Relaxed structures from a DFT study of these cases:
- bis(ethylbenzene)molybdenum adsorbed on a full inhibitor layer of aniline (bound by aniline → C6H6N* + ½ H2; 2.6 per nm²) on bare Mo(110)
- the reaction Mo(PhEt)2 → C16H19Mo* + H* (by C-H scission; Mo(PhEt)2 = bis(ethylbenzene)molybdenum) at a full inhibitor layer of aniline (bound by aniline → C6H6N* + ½ H2; 2.6 per nm²) on bare Mo(110)
- the reaction Mo(PhEt)2 → Mo(PhEt)* + PhEt* (Mo(PhEt)2 = bis(ethylbenzene)molybdenum) at a full inhibitor layer of aniline (bound by aniline → C6H6N* + ½ H2; 2.6 per nm²) on bare Mo(110)
- bis(ethylbenzene)molybdenum adsorbed on a full inhibitor layer of aniline (bound by aniline → C6H6N* + ½ H2; 2.6 per nm²), less one molecule per cell, on bare Mo(110)
- the reaction Mo(PhEt)2 → C16H19Mo* + H* (by C-H scission; Mo(PhEt)2 = bis(ethylbenzene)molybdenum) at a full inhibitor layer of aniline (bound by aniline → C6H6N* + ½ H2; 2.6 per nm²), less one molecule per cell, on bare Mo(110)

They can include metastable forms and reference structures, such as a clean host or a free molecule. Learned potentials proposed many of the starting structures, and made any amorphous part.

A slab (C40H44Mo89N4), relaxed in r2SCAN+rVV10 with the first 44 atoms held:
177
Lattice="12.9631 0 0 -6.1003 11.8623 0 0 0 30" pbc="T T F"
Mo 6.482 0 6
Mo 9.15 0.539 6
Mo 11.819 1.078 6
Mo 1.525 1.618 6
Mo 4.194 2.157 6
Mo 6.863 2.696 6
Mo 9.532 3.235 6
Mo -0.762 3.774 6
Mo 1.906 4.314 6
Mo 4.575 4.853 6
Mo 7.244 5.392 6
Mo -3.05 5.931 6
Mo -0.381 6.47 6
Mo 2.288 7.01 6
Mo 4.957 7.549 6
Mo 7.625 8.088 6
Mo -2.669 8.627 6
Mo 0 9.166 6
Mo 2.669 9.706 6
Mo 5.338 10.245 6
Mo -4.957 10.784 6
Mo -2.288 11.323 6
Mo 0 0 8.223
Mo 2.669 0.539 8.223
Mo 5.338 1.078 8.223
Mo 8.007 1.618 8.223
Mo 10.676 2.157 8.223
Mo 0.381 2.696 8.223
Mo 3.05 3.235 8.223
Mo 5.719 3.774 8.223
Mo 8.388 4.314 8.223
Mo -1.906 4.853 8.223
Mo 0.763 5.392 8.223
Mo 3.431 5.931 8.223
Mo 6.1 6.47 8.223
Mo 8.769 7.01 8.223
Mo -1.525 7.549 8.223
Mo 1.144 8.088 8.223
Mo 3.813 8.627 8.223
Mo 6.482 9.166 8.223
Mo -3.813 9.706 8.223
Mo -1.144 10.245 8.223
Mo 1.525 10.784 8.223
Mo 4.194 11.323 8.223
Mo 11.82 1.064 10.439
Mo 1.515 1.6 10.376
Mo 6.868 2.683 10.438
Mo 9.537 3.233 10.44
Mo 4.587 4.856 10.43
Mo 2.289 6.996 10.44
Mo 4.947 7.529 10.379
Mo -2.665 8.612 10.44
Mo 0.005 9.164 10.44
Mo -4.944 10.786 10.428
Mo 6.475 0.044 10.463
Mo 9.173 0.538 10.517
Mo 4.187 2.158 10.475
Mo -0.791 3.799 10.457
Mo 1.916 4.31 10.473
Mo 7.234 5.409 10.457
Mo -3.056 5.974 10.464
Mo -0.358 6.47 10.518
Mo 7.618 8.087 10.476
Mo 2.641 9.731 10.458
Mo 5.346 10.238 10.47
Mo -2.299 11.339 10.455
Mo 0.497 2.655 12.543
Mo 8.464 4.295 12.534
Mo 3.929 8.588 12.547
Mo -1.07 10.226 12.533
Mo 2.71 0.552 12.601
Mo 3.032 3.253 12.576
Mo 5.642 3.767 12.631
Mo -1.856 4.831 12.607
Mo 3.437 5.921 12.643
Mo 6.142 6.48 12.609
Mo 6.461 9.182 12.573
Mo -3.892 9.695 12.631
Mo 1.576 10.763 12.607
Mo 6.865 11.848 12.63
Mo 7.983 1.698 12.743
Mo 10.755 2.135 12.714
Mo -1.548 7.628 12.746
Mo 1.225 8.067 12.712
Mo 5.336 1.031 12.779
Mo 0.707 5.441 12.758
Mo 8.763 6.961 12.798
Mo 4.138 11.374 12.761
N 7.357 5.892 14.342
N -2.163 11.81 14.314
N -0.698 4.604 14.396
N 2.726 10.539 14.399
C 7.078 4.471 14.482
C -2.45 10.393 14.479
C -0.634 3.177 14.565
C 2.792 9.113 14.569
C 0.774 1.133 14.687
C 0.687 2.592 14.703
C 8.166 3.522 14.69
C 4.215 7.08 14.725
C 4.114 8.535 14.715
C -1.366 9.441 14.686
C 11.273 0.934 14.805
C 6.556 1.638 14.84
C 5.471 2.61 14.811
C 5.745 4.021 14.8
C 1.751 6.861 14.794
C -2.978 7.56 14.85
C -4.061 8.535 14.813
C -3.787 9.95 14.796
C 12.585 0.3 14.852
C 7.914 2.12 14.939
C 11.152 2.379 14.858
C 3.068 6.239 14.867
C -1.617 8.04 14.942
C 1.618 8.307 14.853
H 1.73 0.728 15.004
H 9.095 3.95 15.048
H -0.43 9.866 15.027
H 5.168 6.691 15.07
H 4.012 0.42 15.216
H 1.463 3.176 15.196
H 7.944 8.26 15.246
H 4.887 9.129 15.199
H -4.494 10.631 15.243
H 10.471 0.373 15.278
H 6.357 0.682 15.313
H 4.519 2.331 15.251
H 5.039 4.699 15.255
H -0.914 5.116 15.252
H 0.949 6.293 15.259
H 7.377 6.355 15.255
H -3.176 6.602 15.321
H 2.512 11.052 15.255
H 10.354 2.824 15.436
H 3.155 5.305 15.412
H 0.817 8.741 15.434
H 6.575 11.228 15.398
H 8.614 1.567 15.556
H -0.912 7.489 15.555
H 0.542 10.843 16.742
H 2.348 1.615 16.757
H -2.574 11.273 17.037
H 6.818 9.547 17.26
C 3.181 1.524 17.445
C 3.847 0.28 17.605
H -4.476 9.935 17.69
C 0.809 10.699 17.792
H 0.009 0.039 17.91
H 1.353 9.755 17.873
H 3.063 3.592 18.106
C 7.473 9.841 18.084
H 1.482 11.512 18.077
C 3.576 2.644 18.221
H -1.103 9.873 18.37
C 4.898 0.131 18.55
C -0.449 10.699 18.665
C 6.992 11.149 18.697
H 7.465 9.024 18.809
H 5.992 10.997 19.123
C 4.628 2.509 19.157
C 5.277 1.262 19.323
Mo 3.039 0.93 19.617
H 0.131 1.841 19.588
H -0.172 10.533 19.71
H 4.92 3.356 19.767
C -5.087 11.732 19.771
C 0.848 1.235 20.134
H 6.069 1.159 20.058
H -3.958 9.93 20.214
C -4.126 10.965 20.483
C 1.618 1.82 21.167
H 1.486 2.867 21.412
C -3.343 11.546 21.51
C 2.585 1.048 21.853
H -2.598 10.949 22.023
H 3.189 1.496 22.632

A slab (C40H44Mo89N4), relaxed in r2SCAN+rVV10 with the first 44 atoms held:
177
Lattice="12.9631 0 0 -6.1003 11.8623 0 0 0 30" pbc="T T F"
Mo 6.482 0 6
Mo 9.15 0.539 6
Mo 11.819 1.078 6
Mo 1.525 1.618 6
Mo 4.194 2.157 6
Mo 6.863 2.696 6
Mo 9.532 3.235 6
Mo -0.762 3.774 6
Mo 1.906 4.314 6
Mo 4.575 4.853 6
Mo 7.244 5.392 6
Mo -3.05 5.931 6
Mo -0.381 6.47 6
Mo 2.288 7.01 6
Mo 4.957 7.549 6
Mo 7.625 8.088 6
Mo -2.669 8.627 6
Mo 0 9.166 6
Mo 2.669 9.706 6
Mo 5.338 10.245 6
Mo -4.957 10.784 6
Mo -2.288 11.323 6
Mo 0 0 8.223
Mo 2.669 0.539 8.223
Mo 5.338 1.078 8.223
Mo 8.007 1.618 8.223
Mo 10.676 2.157 8.223
Mo 0.381 2.696 8.223
Mo 3.05 3.235 8.223
Mo 5.719 3.774 8.223
Mo 8.388 4.314 8.223
Mo -1.906 4.853 8.223
Mo 0.763 5.392 8.223
Mo 3.431 5.931 8.223
Mo 6.1 6.47 8.223
Mo 8.769 7.01 8.223
Mo -1.525 7.549 8.223
Mo 1.144 8.088 8.223
Mo 3.813 8.627 8.223
Mo 6.482 9.166 8.223
Mo -3.813 9.706 8.223
Mo -1.144 10.245 8.223
Mo 1.525 10.784 8.223
Mo 4.194 11.323 8.223
Mo 11.821 1.064 10.439
Mo 1.516 1.598 10.378
Mo 6.867 2.681 10.439
Mo 9.537 3.232 10.437
Mo 4.587 4.856 10.43
Mo 2.29 6.996 10.439
Mo 4.947 7.529 10.378
Mo -2.666 8.613 10.44
Mo 0.005 9.164 10.439
Mo -4.944 10.787 10.431
Mo 6.475 0.044 10.462
Mo 9.174 0.538 10.515
Mo 4.187 2.156 10.477
Mo -0.791 3.799 10.455
Mo 1.915 4.309 10.472
Mo 7.232 5.408 10.457
Mo -3.058 5.974 10.462
Mo -0.359 6.471 10.517
Mo 7.617 8.087 10.476
Mo 2.641 9.731 10.458
Mo 5.347 10.239 10.472
Mo -2.299 11.34 10.457
Mo 0.497 2.657 12.543
Mo 8.462 4.294 12.533
Mo 3.928 8.588 12.546
Mo -1.068 10.226 12.53
Mo 2.712 0.55 12.61
Mo 3.03 3.253 12.576
Mo 5.642 3.765 12.633
Mo -1.859 4.83 12.598
Mo 3.437 5.921 12.639
Mo 6.141 6.479 12.608
Mo 6.461 9.183 12.574
Mo -3.892 9.695 12.631
Mo 1.576 10.763 12.605
Mo -6.096 11.852 12.641
Mo 7.985 1.695 12.74
Mo 10.754 2.136 12.71
Mo -1.551 7.629 12.744
Mo 1.223 8.068 12.714
Mo 5.334 1.03 12.79
Mo 0.706 5.446 12.757
Mo 8.761 6.96 12.795
Mo 4.14 11.375 12.76
N 7.354 5.892 14.342
N -2.169 11.808 14.339
N -0.703 4.613 14.385
N 2.729 10.54 14.396
C 7.079 4.471 14.483
C -2.455 10.39 14.483
C -0.637 3.187 14.56
C 2.792 9.113 14.565
C 0.778 1.147 14.706
C 0.686 2.606 14.705
C 8.171 3.528 14.692
C 4.208 7.077 14.724
C 4.113 8.532 14.713
C -1.369 9.434 14.671
C 11.275 0.939 14.798
C 6.573 1.633 14.839
C 11.149 2.385 14.849
C 5.484 2.6 14.809
C 5.747 4.015 14.799
C 1.741 6.868 14.799
C -2.981 7.554 14.845
C -4.064 8.53 14.815
C -3.788 9.943 14.799
C 12.591 0.312 14.865
C 7.928 2.124 14.936
C 3.057 6.242 14.863
C -1.62 8.033 14.934
C 1.615 8.314 14.856
H 1.729 0.75 15.047
H 9.098 3.963 15.049
H -0.434 9.858 15.02
H 5.159 6.682 15.069
H 4.532 2.318 15.246
H 1.456 3.191 15.208
H -0.949 5.13 15.229
H 7.94 8.254 15.245
H 4.885 9.123 15.202
H -4.503 10.626 15.231
H 3.986 0.405 15.251
H 10.474 0.377 15.272
H 6.383 0.672 15.309
H 5.041 4.687 15.262
H 0.94 6.303 15.269
H 7.376 6.355 15.255
H -3.181 6.595 15.312
H 2.513 11.052 15.252
H 10.347 2.826 15.424
H 3.143 5.3 15.395
H 0.822 8.755 15.445
H 6.578 11.244 15.419
H -0.912 7.485 15.547
H 8.633 1.575 15.552
H 2.915 1.685 16.618
H 0.102 4.564 17.003
H -0.463 2.137 17.099
H -0.885 11.349 17.132
H -3.41 11.206 17.249
H 3.093 4.078 17.316
H 10.576 4.387 17.298
H -1.899 6.092 17.275
C 3.153 1.928 17.648
H -1.435 9.722 17.55
C -1.814 5.153 17.828
C -1.397 10.757 17.896
C 3.235 3.288 18.045
C -0.352 4.728 17.985
C -0.326 2.198 18.172
C -2.803 11.301 18.155
H 12.679 0.046 18.442
H 0.218 5.529 18.466
C 3.321 0.876 18.588
C -0.217 3.469 18.793
H -2.283 5.298 18.804
H -0.791 10.8 18.804
C -0.221 1.008 18.937
H -3.293 10.698 18.926
Mo 1.65 2.259 19.3
C 3.487 3.611 19.4
H 3.538 4.647 19.71
C 3.565 1.218 19.945
C -0.007 3.528 20.197
C -0.014 1.079 20.335
C 3.645 2.575 20.352
H 3.683 0.428 20.678
H 0.093 4.495 20.679
H 0.084 0.171 20.918
C 0.096 2.341 20.967
H 3.826 2.818 21.392
H 0.27 2.401 22.035

A slab (C24H24Mo88N4), relaxed in r2SCAN+rVV10 with the first 44 atoms held:
140
Lattice="12.9631 0 0 -6.1003 11.8623 0 0 0 22.5" pbc="T T F"
Mo 6.482 0 6
Mo 9.15 0.539 6
Mo 11.819 1.078 6
Mo 1.525 1.618 6
Mo 4.194 2.157 6
Mo 6.863 2.696 6
Mo 9.532 3.235 6
Mo -0.762 3.774 6
Mo 1.906 4.314 6
Mo 4.575 4.853 6
Mo 7.244 5.392 6
Mo -3.05 5.931 6
Mo -0.381 6.47 6
Mo 2.288 7.01 6
Mo 4.957 7.549 6
Mo 7.625 8.088 6
Mo -2.669 8.627 6
Mo 0 9.166 6
Mo 2.669 9.706 6
Mo 5.338 10.245 6
Mo -4.957 10.784 6
Mo -2.288 11.323 6
Mo 0 0 8.223
Mo 2.669 0.539 8.223
Mo 5.338 1.078 8.223
Mo 8.007 1.618 8.223
Mo 10.676 2.157 8.223
Mo 0.381 2.696 8.223
Mo 3.05 3.235 8.223
Mo 5.719 3.774 8.223
Mo 8.388 4.314 8.223
Mo -1.906 4.853 8.223
Mo 0.763 5.392 8.223
Mo 3.431 5.931 8.223
Mo 6.1 6.47 8.223
Mo 8.769 7.01 8.223
Mo -1.525 7.549 8.223
Mo 1.144 8.088 8.223
Mo 3.813 8.627 8.223
Mo 6.482 9.166 8.223
Mo -3.813 9.706 8.223
Mo -1.144 10.245 8.223
Mo 1.525 10.784 8.223
Mo 4.194 11.323 8.223
Mo 11.832 1.065 10.414
Mo 1.522 1.591 10.382
Mo 6.861 2.679 10.443
Mo 9.531 3.231 10.43
Mo 4.576 4.868 10.44
Mo 7.227 5.413 10.448
Mo 4.936 7.559 10.404
Mo -2.669 8.608 10.445
Mo -4.935 10.78 10.434
Mo 6.482 0.033 10.476
Mo 9.157 0.531 10.506
Mo 4.191 2.148 10.471
Mo -0.795 3.798 10.451
Mo 1.904 4.301 10.459
Mo -3.063 5.972 10.462
Mo -0.386 6.454 10.474
Mo 2.283 7.007 10.47
Mo 7.607 8.085 10.49
Mo 0.018 9.167 10.453
Mo 2.673 9.732 10.46
Mo 5.345 10.239 10.482
Mo -2.291 11.333 10.461
Mo 0.5 2.652 12.523
Mo 8.466 4.292 12.516
Mo 3.409 5.916 12.542
Mo 1.153 8.035 12.538
Mo -1.076 10.24 12.54
Mo 2.716 0.538 12.619
Mo 3.035 3.259 12.579
Mo 5.642 3.79 12.624
Mo -1.865 4.824 12.598
Mo 6.114 6.475 12.628
Mo 3.856 8.626 12.644
Mo 6.43 9.149 12.581
Mo -3.881 9.672 12.644
Mo 4.192 11.39 12.621
Mo -6.062 11.846 12.639
Mo 7.975 1.669 12.75
Mo 10.761 2.141 12.686
Mo 0.722 5.419 12.731
Mo -1.545 7.597 12.732
Mo 1.622 10.735 12.746
Mo 5.343 1.035 12.774
Mo 8.739 6.955 12.814
N -2.097 11.75 14.32
N -0.661 4.595 14.366
N 7.306 5.96 14.371
C -0.613 3.164 14.546
C 7.047 4.539 14.503
H 3.067 8.111 14.468
C -2.366 10.324 14.474
C 11.3 0.914 14.743
C 0.803 1.126 14.738
C 0.701 2.578 14.702
C 8.137 3.59 14.69
C -1.281 9.349 14.685
C 6.523 1.705 14.828
C 11.163 2.362 14.818
C 5.436 2.68 14.808
C 5.712 4.088 14.807
C -4.017 8.501 14.821
C -3.709 9.908 14.804
N 1.954 10.577 14.798
C 12.614 0.293 14.853
C 7.889 2.181 14.928
C -2.947 7.509 14.854
C -1.583 7.965 14.944
H 9.073 4.011 15.044
H -0.312 9.707 15.026
H 1.752 0.738 15.096
C 3.637 8.843 15.12
H 4.105 0.339 15.233
H 10.484 0.336 15.174
H 4.474 2.389 15.22
H 1.483 3.183 15.156
H 4.982 4.787 15.195
H -0.827 5.121 15.222
H 6.307 0.769 15.336
H 7.261 6.434 15.275
H -3.161 6.549 15.312
H 7.993 8.252 15.277
H -4.384 10.6 15.285
H 1.507 11.311 15.341
H 10.36 2.796 15.399
H 6.582 11.205 15.373
H -0.861 7.38 15.5
H 5.143 7.392 15.547
H 8.58 1.632 15.558
C 2.947 10.006 15.553
C 4.691 8.321 15.88
C 3.37 10.591 16.767
C 5.139 8.96 17.024
H 2.85 11.475 17.127
C 4.45 10.093 17.471
H 5.973 8.565 17.59
H 4.76 10.587 18.385

A slab (C40H44Mo89N4), relaxed in r2SCAN+rVV10 with the first 44 atoms held:
177
Lattice="12.9631 0 0 -6.1003 11.8623 0 0 0 30" pbc="T T F"
Mo 6.482 0 6
Mo 9.15 0.539 6
Mo 11.819 1.078 6
Mo 1.525 1.618 6
Mo 4.194 2.157 6
Mo 6.863 2.696 6
Mo 9.532 3.235 6
Mo -0.762 3.774 6
Mo 1.906 4.314 6
Mo 4.575 4.853 6
Mo 7.244 5.392 6
Mo -3.05 5.931 6
Mo -0.381 6.47 6
Mo 2.288 7.01 6
Mo 4.957 7.549 6
Mo 7.625 8.088 6
Mo -2.669 8.627 6
Mo 0 9.166 6
Mo 2.669 9.706 6
Mo 5.338 10.245 6
Mo -4.957 10.784 6
Mo -2.288 11.323 6
Mo 0 0 8.223
Mo 2.669 0.539 8.223
Mo 5.338 1.078 8.223
Mo 8.007 1.618 8.223
Mo 10.676 2.157 8.223
Mo 0.381 2.696 8.223
Mo 3.05 3.235 8.223
Mo 5.719 3.774 8.223
Mo 8.388 4.314 8.223
Mo -1.906 4.853 8.223
Mo 0.763 5.392 8.223
Mo 3.431 5.931 8.223
Mo 6.1 6.47 8.223
Mo 8.769 7.01 8.223
Mo -1.525 7.549 8.223
Mo 1.144 8.088 8.223
Mo 3.813 8.627 8.223
Mo 6.482 9.166 8.223
Mo -3.813 9.706 8.223
Mo -1.144 10.245 8.223
Mo 1.525 10.784 8.223
Mo 4.194 11.323 8.223
Mo 11.804 1.062 10.437
Mo 1.498 1.607 10.411
Mo 6.85 2.687 10.44
Mo 9.532 3.251 10.443
Mo 4.58 4.871 10.445
Mo -0.404 6.457 10.444
Mo 2.286 7.02 10.432
Mo 4.936 7.566 10.417
Mo -2.666 8.593 10.436
Mo 0.001 9.16 10.419
Mo -4.917 10.771 10.422
Mo 6.475 0.041 10.459
Mo 9.124 0.531 10.484
Mo 4.165 2.15 10.491
Mo -0.756 3.811 10.508
Mo 1.916 4.298 10.481
Mo 7.221 5.41 10.454
Mo -3.048 5.948 10.481
Mo 7.619 8.076 10.487
Mo 2.687 9.753 10.459
Mo 5.36 10.253 10.453
Mo -2.296 11.333 10.458
Mo 10.718 2.063 12.536
Mo 8.45 4.285 12.534
Mo 1.156 8.112 12.52
Mo 3.882 8.643 12.541
Mo -1.07 10.229 12.522
Mo -6.037 11.745 12.523
Mo 2.985 3.218 12.592
Mo 5.61 3.789 12.607
Mo 6.45 9.122 12.583
Mo -3.823 9.647 12.629
Mo 1.575 10.732 12.616
Mo 2.701 0.523 12.67
Mo 7.927 1.703 12.736
Mo 0.389 2.574 12.708
Mo 0.826 5.449 12.679
Mo 3.433 6.014 12.681
Mo 6.118 6.49 12.663
Mo -1.523 7.506 12.692
Mo 5.307 1.024 12.766
Mo -1.772 4.757 12.799
Mo 8.762 6.927 12.78
Mo 4.136 11.398 12.948
H 2.753 7.606 13.556
N 7.357 5.857 14.339
N -2.073 11.716 14.324
C 11.699 2.356 14.53
C 7.06 4.438 14.456
C -2.31 10.283 14.46
N 2.593 10.893 14.525
C 0.689 0.783 14.571
C 8.123 3.441 14.646
C 2.401 5.583 14.62
C -1.233 9.315 14.685
C 10.777 1.245 14.779
C 6.424 1.627 14.801
C 5.387 2.638 14.792
N -1.575 3.756 14.782
C 5.722 4.035 14.798
C -2.912 7.471 14.799
C -3.979 8.464 14.785
H 4.44 8.954 14.824
C -3.654 9.866 14.784
C 6.618 11.542 14.759
H 1.703 0.618 14.945
C 0.157 2.131 14.858
C 7.784 2.068 14.93
H 3.406 3.664 14.931
Mo 0.511 4.355 14.939
H 1.274 7.448 14.9
C -1.553 7.933 14.895
H 2.245 11.761 14.92
H -0.268 9.663 15.042
C 5.223 11.799 14.968
H 9.054 3.796 15.069
H 4.131 0.294 15.243
H 4.438 2.345 15.222
H 5.047 4.773 15.21
H 8.029 8.211 15.242
H 6.973 10.613 15.191
H 6.203 0.684 15.293
H 9.893 1.493 15.334
C 2.67 4.344 15.327
H 7.436 6.291 15.26
C 1.456 6.441 15.286
H -3.11 6.507 15.252
H -4.268 10.559 15.335
H -0.85 7.29 15.393
H 10.748 3.895 15.563
C 3.681 8.983 15.618
C 2.687 9.966 15.581
H 4.711 11.128 15.644
H 8.358 1.561 15.695
H 0.378 2.454 15.901
C 0.749 6.071 16.462
H 2.686 1.994 16.597
C 2.141 4.059 16.618
H 4.561 7.339 16.658
C 3.788 8.101 16.682
C 1.811 10.043 16.674
H 1.038 10.806 16.676
H 0.087 6.776 16.948
C 1.136 4.883 17.144
C 2.557 2.802 17.328
H 4.654 3.335 17.425
H -1.915 5.554 17.498
H 8.952 6.883 17.491
H 9.306 1.033 17.679
C 10.097 5.072 17.698
C 8.919 5.816 17.68
C 1.927 9.168 17.747
C 2.915 8.19 17.761
C 7.708 5.175 17.903
H 6.781 5.738 17.886
H 6.801 1.078 17.971
H 1.764 2.479 18.01
H 10.982 3.136 17.969
C 10.057 3.708 17.955
C 3.86 3.01 18.101
H 0.646 4.606 18.073
C 8.845 3.054 18.202
C 7.674 3.807 18.161
H 6.719 3.329 18.334
C 8.845 1.577 18.514
H 4.181 2.086 18.587
H 2.994 7.499 18.591
H 1.234 9.25 18.578
C 7.482 0.977 18.821
H 3.737 3.777 18.868
H 1.48 11.778 19.047
H 9.517 1.407 19.362
H 7.017 1.466 19.681

A slab (C34H38Mo89N3), relaxed in r2SCAN+rVV10 with the first 44 atoms held:
164
Lattice="12.9631 0 0 -6.1003 11.8623 0 0 0 27.5" pbc="T T F"
Mo 6.482 0 6
Mo 9.15 0.539 6
Mo 11.819 1.078 6
Mo 1.525 1.618 6
Mo 4.194 2.157 6
Mo 6.863 2.696 6
Mo 9.532 3.235 6
Mo -0.762 3.774 6
Mo 1.906 4.314 6
Mo 4.575 4.853 6
Mo 7.244 5.392 6
Mo -3.05 5.931 6
Mo -0.381 6.47 6
Mo 2.288 7.01 6
Mo 4.957 7.549 6
Mo 7.625 8.088 6
Mo -2.669 8.627 6
Mo 0 9.166 6
Mo 2.669 9.706 6
Mo 5.338 10.245 6
Mo -4.957 10.784 6
Mo -2.288 11.323 6
Mo 0 0 8.223
Mo 2.669 0.539 8.223
Mo 5.338 1.078 8.223
Mo 8.007 1.618 8.223
Mo 10.676 2.157 8.223
Mo 0.381 2.696 8.223
Mo 3.05 3.235 8.223
Mo 5.719 3.774 8.223
Mo 8.388 4.314 8.223
Mo -1.906 4.853 8.223
Mo 0.763 5.392 8.223
Mo 3.431 5.931 8.223
Mo 6.1 6.47 8.223
Mo 8.769 7.01 8.223
Mo -1.525 7.549 8.223
Mo 1.144 8.088 8.223
Mo 3.813 8.627 8.223
Mo 6.482 9.166 8.223
Mo -3.813 9.706 8.223
Mo -1.144 10.245 8.223
Mo 1.525 10.784 8.223
Mo 4.194 11.323 8.223
Mo 11.824 1.054 10.449
Mo 1.537 1.585 10.392
Mo 6.871 2.7 10.413
Mo 9.542 3.236 10.443
Mo 4.578 4.87 10.426
Mo 7.226 5.413 10.442
Mo 9.892 5.953 10.431
Mo 4.94 7.54 10.384
Mo -4.935 10.784 10.441
Mo 6.472 0.031 10.46
Mo 9.171 0.539 10.512
Mo 4.186 2.166 10.46
Mo -0.78 3.786 10.457
Mo 1.922 4.302 10.485
Mo -0.355 6.45 10.473
Mo 2.276 6.996 10.457
Mo 7.626 8.094 10.47
Mo -2.669 8.629 10.493
Mo -0.005 9.167 10.454
Mo 2.631 9.727 10.468
Mo 5.335 10.243 10.459
Mo -2.271 11.308 10.485
Mo 8.449 4.329 12.54
Mo 3.897 8.61 12.539
Mo 2.753 0.493 12.627
Mo 5.409 1.144 12.634
Mo 0.5 2.626 12.554
Mo 3.046 3.243 12.568
Mo 5.665 3.828 12.618
Mo -1.86 4.848 12.626
Mo 6.139 6.501 12.596
Mo -1.538 7.529 12.62
Mo 6.477 9.186 12.556
Mo 1.532 10.771 12.608
Mo 6.861 11.835 12.622
Mo 7.989 1.722 12.713
Mo 10.729 2.126 12.701
Mo 0.712 5.421 12.745
Mo 3.426 5.945 12.656
Mo 8.766 6.97 12.736
Mo 1.153 8.052 12.736
Mo -3.862 9.641 12.733
Mo -1.079 10.245 12.71
Mo 4.144 11.389 12.778
N 7.365 5.999 14.329
N -0.66 4.561 14.371
N 2.702 10.572 14.394
H 3.182 0.457 14.471
C -0.67 3.139 14.547
C 7.082 4.582 14.501
C -2.877 11.068 14.48
C 2.769 9.154 14.6
H -4.952 10.323 14.626
H -0.658 11.12 14.62
C 0.601 2.486 14.749
C 8.17 3.651 14.726
C 4.091 8.588 14.724
C 0.594 1.042 14.842
C 11.082 0.982 14.805
C 6.571 1.745 14.781
C 11.066 2.43 14.837
C 5.479 2.706 14.786
C 5.741 4.116 14.795
C 1.76 6.89 14.801
C 4.217 7.142 14.755
Mo -2.398 8.657 14.836
C 12.359 0.284 14.889
C 7.926 2.235 14.91
C 3.084 6.29 14.878
C 1.608 8.33 14.868
C -1.582 10.645 15.047
H 9.076 4.087 15.131
H 5.177 6.767 15.092
C -3.945 10.248 15.068
H 4.516 2.382 15.173
H 1.406 3.048 15.214
H 5.023 4.787 15.236
H -0.877 5.062 15.23
H -3.072 6.305 15.213
H 0.979 6.285 15.246
H 7.378 6.522 15.205
H 4.881 9.2 15.153
H 2.483 11.105 15.236
H 10.253 0.493 15.307
H 1.468 0.591 15.281
H 6.388 0.79 15.261
H 0.706 8.766 15.277
H 10.302 2.945 15.398
H 3.173 5.346 15.406
H 6.28 11.2 15.417
H 8.605 1.674 15.542
H -0.716 6.861 15.655
C -2.751 6.501 16.244
C -3.852 9.609 16.344
C -1.461 10.154 16.401
C -1.398 6.763 16.499
H 0.659 10.414 16.521
H 8.234 9.157 16.791
C -2.621 9.647 17.02
H 1.035 5.002 17.135
H 8.281 6.11 17.127
C -0.202 10.355 17.193
C 9.325 6.332 17.316
H 1.055 7.524 17.328
H 5.645 0.648 17.402
C -0.906 6.816 17.818
H -0.034 9.501 17.854
H -2.527 9.185 17.997
C -0.283 11.635 18.033
C 1.216 5.514 18.083
C 0.571 6.904 18.085
H 2.296 5.585 18.227
C -3.167 6.406 18.612
H 0.643 11.796 18.59
H -1.107 11.574 18.747
H 0.8 4.891 18.877
C -1.807 6.64 18.857
H 0.742 7.381 19.055
H 9.118 6.26 19.445
H -1.442 6.649 19.88
